Relaxed crystal structures

LaCu2O4 (C2/c), relaxed in r2SCAN+U+rVV10:
{"group": "C2/c", "cell": {"a": 8.119, "b": 9.746, "c": 5.822, "beta": 133.51}, "sites": [["La", "4e", 0, 0.3758, 0.25], ["Cu", "4a", 0, 0, 0], ["Cu", "4c", 0.25, 0.25, 0], ["O", "8f", 0.1508, 0.1767, 0.1792], ["O", "8f", 0.2253, 0.4227, 0.1069]]}

Cu(NO3)2 (R-3), relaxed in r2SCAN+U+rVV10:
{"group": "R-3", "cell": {"a": 10.757, "c": 10.595}, "sites": [["Cu", "9e", 0.5, 0, 0], ["N", "18f", 0.2827, 1.0085, 0.881], ["O", "18f", 0.4196, 0.0805, 0.8764], ["O", "18f", 0.2205, 0.9154, 0.9593], ["O", "18f", 0.2143, 0.0374, 0.7997]]}

Cu(NO3)2 (P41212), relaxed in r2SCAN+U+rVV10:
{"group": "P4_12_12", "cell": {"a": 5.461, "c": 17.463}, "sites": [["Cu", "4a", 0.1861, 0.1861, 0], ["N", "8b", 0.4245, 0.9716, 0.0905], ["O", "8b", 0.4991, 0.1633, 0.0559], ["O", "8b", 0.2187, 0.8908, 0.066], ["O", "8b", 0.5366, 0.8767, 0.1423]]}

Cu(NO3)2 (P41212), relaxed in r2SCAN+U+rVV10:
{"group": "P4_12_12", "cell": {"a": 5.633, "c": 13.205}, "sites": [["Cu", "4a", 0.0674, 0.0674, 0], ["N", "8b", 0.4737, 0.8507, 0.0786], ["O", "8b", 0.2516, 0.8668, 0.0954], ["O", "8b", 0.5908, 0.7046, 0.1324], ["O", "8b", 0.5731, -0.0308, 0.0148]]}

Cu(NO3)2 (Cmc21), relaxed in r2SCAN+U+rVV10:
{"group": "Cmc2_1", "cell": {"a": 11.205, "b": 9.619, "c": 8.625}, "sites": [["Cu", "8b", 0.2516, 0.3619, 0], ["N", "4a", 0, 0.3864, -0.0037], ["N", "4a", 0, 0.1727, 0.5044], ["N", "8b", 0.2628, 0.3621, 0.6796], ["O", "4a", 0, 0.3009, 0.8931], ["O", "4a", 0, 0.0891, 0.6091], ["O", "8b", 0.0951, 0.4353, 0.056], ["O", "8b", 0.0952, 0.2213, 0.4438], ["O", "8b", 0.2527, 0.4466, 0.7902], ["O", "8b", 0.2406, 0.235, 0.7039], ["O", "8b", 0.2934, 0.4022, 0.5499]]}

Cu(NO3)2 (Pmc21), relaxed in r2SCAN+U+rVV10:
{"group": "Pmc2_1", "cell": {"a": 11.393, "b": 5.02, "c": 8.407}, "sites": [["Cu", "4c", 0.2494, 0.2409, 0], ["N", "2a", 0, 0.2465, 0.0112], ["N", "2b", 0.5, 0.2208, 1.0083], ["N", "4c", 0.2543, 0.2277, 0.6659], ["O", "2a", 0, 0.0269, 0.9506], ["O", "2b", 0.5, 0.3636, 0.1244], ["O", "4c", 0.093, 0.373, 0.046], ["O", "4c", 0.4071, 0.1361, 0.9409], ["O", "4c", 0.2415, 0.3906, 0.7781], ["O", "4c", 0.2419, 0.981, 0.6954], ["O", "4c", 0.2771, 0.3064, 0.5312]]}

CuSO4 (Pnma), relaxed in r2SCAN+U+rVV10:
{"group": "Pnma", "cell": {"a": 8.417, "b": 6.601, "c": 4.793}, "sites": [["Cu", "4a", 0, 0, 0], ["S", "4c", 0.1827, 0.25, 0.4556], ["O", "4c", 0.1343, 0.25, 0.7477], ["O", "4c", 0.3632, 0.25, 0.4316], ["O", "8d", 0.1292, 0.0632, 0.3173]]}
